Relaxed structures: Pm-3m CoAl(110) on Pm-3m VTc(110)

9 cells of CoAl(110) on 8 of VTc(110), with [2-21] along [1-10]; the film is strained by +0.5% and +0.5% in the plane and −0.1% along its normal. The learned potential PET-MAD placed the film on the substrate, for up to three pairs of terminations. DFT then relaxed up to 6 Å on each side of the interface, with the rest of the substrate held and the rest of the film rigid, and the same atoms of each slab alone.

The interface (54 Al, 54 Co, 48 Tc and 48 V atoms), relaxed in r2SCAN+rVV10:
204
Lattice="0 8.4941 0 -12.0124 0 0 0 0 35.84" pbc="T T F"
V -12.005 2.121 6.604
V -9.002 2.121 6.604
V -5.999 2.121 6.604
V -2.996 2.121 6.604
Tc -10.503 4.243 6.631
Tc -7.5 4.243 6.631
Tc -4.497 4.243 6.631
Tc -1.494 4.243 6.631
V -12.005 6.368 6.604
V -9.002 6.368 6.604
V -5.999 6.368 6.604
V -2.996 6.368 6.604
Tc -10.503 8.49 6.631
Tc -7.5 8.49 6.631
Tc -4.497 8.49 6.631
Tc -1.494 8.49 6.631
V -12.01 4.245 8.633
V -9.007 4.245 8.633
V -6.004 4.245 8.633
V -3.001 4.245 8.633
V -12.01 8.492 8.633
V -9.007 8.492 8.633
V -6.004 8.492 8.633
V -3.001 8.492 8.633
Tc -10.51 2.121 8.656
Tc -7.507 2.121 8.656
Tc -4.504 2.121 8.656
Tc -1.501 2.121 8.656
Tc -10.51 6.368 8.656
Tc -7.507 6.368 8.656
Tc -4.504 6.368 8.656
Tc -1.501 6.368 8.656
Tc -10.51 4.246 10.746
Tc -7.507 4.246 10.746
Tc -4.504 4.246 10.746
Tc -1.501 4.246 10.746
Tc -10.51 8.493 10.746
Tc -7.507 8.493 10.746
Tc -4.504 8.493 10.746
Tc -1.501 8.493 10.746
V -9.01 2.123 10.754
V -6.007 2.123 10.754
V -3.004 2.123 10.754
V -0.001 2.123 10.754
V -9.01 6.37 10.754
V -6.007 6.37 10.754
V -3.004 6.37 10.754
V -0.001 6.37 10.754
V -6.004 0.005 12.868
Tc -10.513 2.115 12.867
Tc -7.508 2.13 12.867
Tc -4.506 2.13 12.868
Tc -1.502 2.116 12.868
V -3.004 4.249 12.869
V -0.004 4.242 12.868
V -9.01 4.253 12.865
V -6.001 4.262 12.863
Tc -10.511 6.367 12.876
Tc -7.509 6.373 12.875
Tc -4.505 6.378 12.869
Tc -1.502 6.363 12.868
V -9.009 8.486 12.866
V -3.004 8.492 12.87
V -0.006 8.479 12.863
V -9.01 2.122 14.945
Tc -7.521 0.022 14.976
Tc -4.495 0.016 14.973
V -6 2.133 14.966
V -3.006 2.125 14.976
V -0.008 2.113 14.963
Tc -10.498 4.223 14.977
Tc -1.512 4.233 14.969
Tc -7.497 4.257 14.993
Tc -4.508 4.271 14.986
V -0.009 6.337 14.995
V -9.012 6.37 14.992
V -6 6.406 14.992
V -3.004 6.37 14.995
Tc -10.524 8.484 14.995
Tc -1.5 8.47 14.986
V -9.176 0.031 17.043
Tc -4.547 2.102 17.032
Tc -1.477 2.154 17.025
V -8.84 4.212 17.039
V -2.902 0.016 17.134
V -6.057 0.056 17.085
Tc -10.508 2.136 17.105
Tc -7.508 2.106 17.1
V -11.96 4.183 17.078
V -3.101 4.231 17.136
V -5.984 4.326 17.086
Tc -10.534 6.3 17.106
Tc -1.508 6.284 17.089
Tc -7.493 6.441 17.103
Tc -4.488 6.453 17.09
V -0.035 8.433 17.093
Co -3.84 0.194 19.239
Co -8.996 2.104 19.246
Co -2.137 4.01 19.236
Al -10.948 0.71 19.34
Co -6.254 1.162 19.29
Co -11.733 3.043 19.288
Al -7.029 3.487 19.338
Co -4.963 4.862 19.272
Al -0.256 5.537 19.322
Al -2.989 6.351 19.254
Al -5.722 7.158 19.317
Co -0.997 7.823 19.281
Al -8.178 8.223 19.344
Al -1.709 1.566 19.403
Al -4.248 2.625 19.413
Al -9.808 4.475 19.35
Co -7.743 5.767 19.372
Co -10.234 6.922 19.375
Co -9.634 0.227 21.334
Al -5.001 0.68 21.325
Co -0.326 1.15 21.337
Al -7.649 1.629 21.296
Co -2.983 2.098 21.347
Al -10.336 2.572 21.297
Co -5.643 3.05 21.337
Al -0.971 3.521 21.323
Co -8.347 3.973 21.334
Al -3.622 4.471 21.286
Co -11.012 4.954 21.345
Al -6.316 5.374 21.299
Co -1.651 5.885 21.313
Al -8.989 6.346 21.341
Co -4.322 6.809 21.311
Al -11.664 7.319 21.301
Co -6.972 7.741 21.343
Al -2.348 8.222 21.284
Co -3.65 0.215 23.3
Al -10.989 0.687 23.311
Co -6.321 1.156 23.305
Al -1.646 1.625 23.32
Co -8.991 2.1 23.303
Al -4.323 2.575 23.32
Co -11.662 3.045 23.305
Al -6.993 3.514 23.311
Co -2.32 3.984 23.301
Al -9.66 4.456 23.317
Co -4.983 4.93 23.3
Al -0.326 5.41 23.316
Co -7.652 5.873 23.307
Al -2.986 6.347 23.305
Co -10.33 6.821 23.307
Al -5.645 7.284 23.316
Co -0.988 7.765 23.3
Al -8.321 8.238 23.317
Co -9.658 0.213 25.294
Al -4.988 0.684 25.302
Co -0.315 1.157 25.294
Al -7.657 1.628 25.302
Co -2.984 2.1 25.294
Al -10.327 2.572 25.302
Co -5.654 3.044 25.294
Al -0.984 3.515 25.302
Co -8.323 3.988 25.294
Al -3.653 4.459 25.302
Co -10.993 4.932 25.294
Al -6.323 5.403 25.302
Co -1.65 5.875 25.294
Al -8.992 6.347 25.302
Co -4.319 6.819 25.294
Al -11.662 7.291 25.302
Co -6.989 7.763 25.294
Al -2.319 8.235 25.302
Co -3.654 0.212 27.248
Co -6.323 1.156 27.248
Co -8.992 2.1 27.248
Co -11.662 3.043 27.248
Co -2.319 3.987 27.248
Co -4.988 4.931 27.248
Co -7.658 5.875 27.248
Co -10.327 6.819 27.248
Co -0.984 7.762 27.248
Al -10.995 0.684 27.291
Al -1.652 1.628 27.291
Al -4.321 2.571 27.291
Al -6.991 3.515 27.291
Al -9.66 4.459 27.291
Al -0.317 5.403 27.291
Al -2.987 6.347 27.291
Al -5.656 7.29 27.291
Al -8.325 8.234 27.291
Co -9.658 0.217 29.179
Co -0.315 1.16 29.179
Co -2.984 2.104 29.179
Co -5.654 3.048 29.179
Co -8.323 3.992 29.179
Co -10.992 4.936 29.179
Co -1.649 5.879 29.179
Co -4.319 6.823 29.179
Co -6.988 7.767 29.179
Al -4.987 0.689 29.33
Al -7.656 1.633 29.33
Al -10.326 2.577 29.33
Al -0.983 3.521 29.33
Al -3.652 4.464 29.33
Al -6.322 5.408 29.33
Al -8.991 6.352 29.33
Al -11.66 7.296 29.33
Al -2.317 8.239 29.33

The strained slab of Pm-3m CoAl(110) alone (54 Al and 54 Co atoms), relaxed in r2SCAN+rVV10:
108
Lattice="0 8.4941 0 -12.0124 0 0 0 0 24" pbc="T T F"
Al -10.994 0.69 6.938
Al -1.651 1.634 6.938
Al -4.321 2.578 6.938
Al -6.99 3.521 6.938
Al -9.66 4.465 6.938
Al -0.317 5.409 6.938
Al -2.986 6.353 6.938
Al -5.655 7.296 6.938
Al -8.325 8.24 6.938
Co -3.653 0.218 7.108
Co -6.323 1.162 7.108
Co -8.992 2.106 7.108
Co -11.662 3.049 7.108
Co -2.318 3.993 7.108
Co -4.988 4.937 7.108
Co -7.657 5.881 7.108
Co -10.327 6.824 7.108
Co -0.984 7.768 7.108
Co -9.66 0.217 9.036
Al -4.988 0.689 9.005
Co -0.317 1.161 9.036
Al -7.658 1.633 9.005
Co -2.986 2.105 9.036
Al -10.327 2.576 9.005
Co -5.656 3.048 9.036
Al -0.984 3.52 9.005
Co -8.325 3.992 9.036
Al -3.654 4.464 9.005
Co -10.994 4.936 9.036
Al -6.323 5.408 9.005
Co -1.651 5.88 9.036
Al -8.992 6.352 9.005
Co -4.321 6.824 9.036
Al -11.662 7.295 9.005
Co -6.99 7.767 9.036
Al -2.319 8.239 9.005
Co -3.654 0.217 11.008
Al -10.994 0.689 10.998
Co -6.323 1.161 11.008
Al -1.651 1.632 10.998
Co -8.992 2.104 11.008
Al -4.321 2.576 10.998
Co -11.662 3.048 11.008
Al -6.99 3.52 10.998
Co -2.319 3.992 11.008
Al -9.66 4.464 10.998
Co -4.988 4.936 11.008
Al -0.317 5.407 10.998
Co -7.658 5.879 11.008
Al -2.986 6.351 10.998
Co -10.327 6.823 11.008
Al -5.656 7.295 10.998
Co -0.984 7.767 11.008
Al -8.325 8.239 10.998
Co -9.659 0.216 12.988
Al -4.989 0.688 12.996
Co -0.316 1.16 12.988
Al -7.658 1.632 12.996
Co -2.986 2.104 12.988
Al -10.328 2.575 12.996
Co -5.655 3.048 12.988
Al -0.985 3.519 12.996
Co -8.324 3.992 12.988
Al -3.654 4.463 12.996
Co -10.994 4.935 12.988
Al -6.324 5.407 12.996
Co -1.651 5.879 12.988
Al -8.993 6.351 12.996
Co -4.32 6.823 12.988
Al -11.663 7.294 12.996
Co -6.99 7.767 12.988
Al -2.32 8.238 12.996
Co -3.655 0.216 14.941
Co -6.324 1.159 14.941
Co -8.994 2.103 14.941
Co -11.663 3.047 14.941
Co -2.32 3.991 14.941
Co -4.989 4.935 14.941
Co -7.659 5.878 14.941
Co -10.328 6.822 14.941
Co -0.985 7.766 14.941
Al -10.996 0.688 14.984
Al -1.653 1.631 14.984
Al -4.322 2.575 14.984
Al -6.992 3.519 14.984
Al -9.661 4.463 14.984
Al -0.318 5.407 14.984
Al -2.988 6.35 14.984
Al -5.657 7.294 14.984
Al -8.327 8.238 14.984
Co -9.659 0.22 16.872
Co -0.316 1.164 16.872
Co -2.985 2.108 16.872
Co -5.655 3.052 16.872
Co -8.324 3.995 16.872
Co -10.994 4.939 16.872
Co -1.651 5.883 16.872
Co -4.32 6.827 16.872
Co -6.989 7.771 16.872
Al -4.988 0.693 17.023
Al -7.657 1.637 17.023
Al -10.327 2.58 17.023
Al -0.984 3.524 17.023
Al -3.653 4.468 17.023
Al -6.323 5.412 17.023
Al -8.992 6.356 17.023
Al -11.662 7.299 17.023
Al -2.319 8.243 17.023
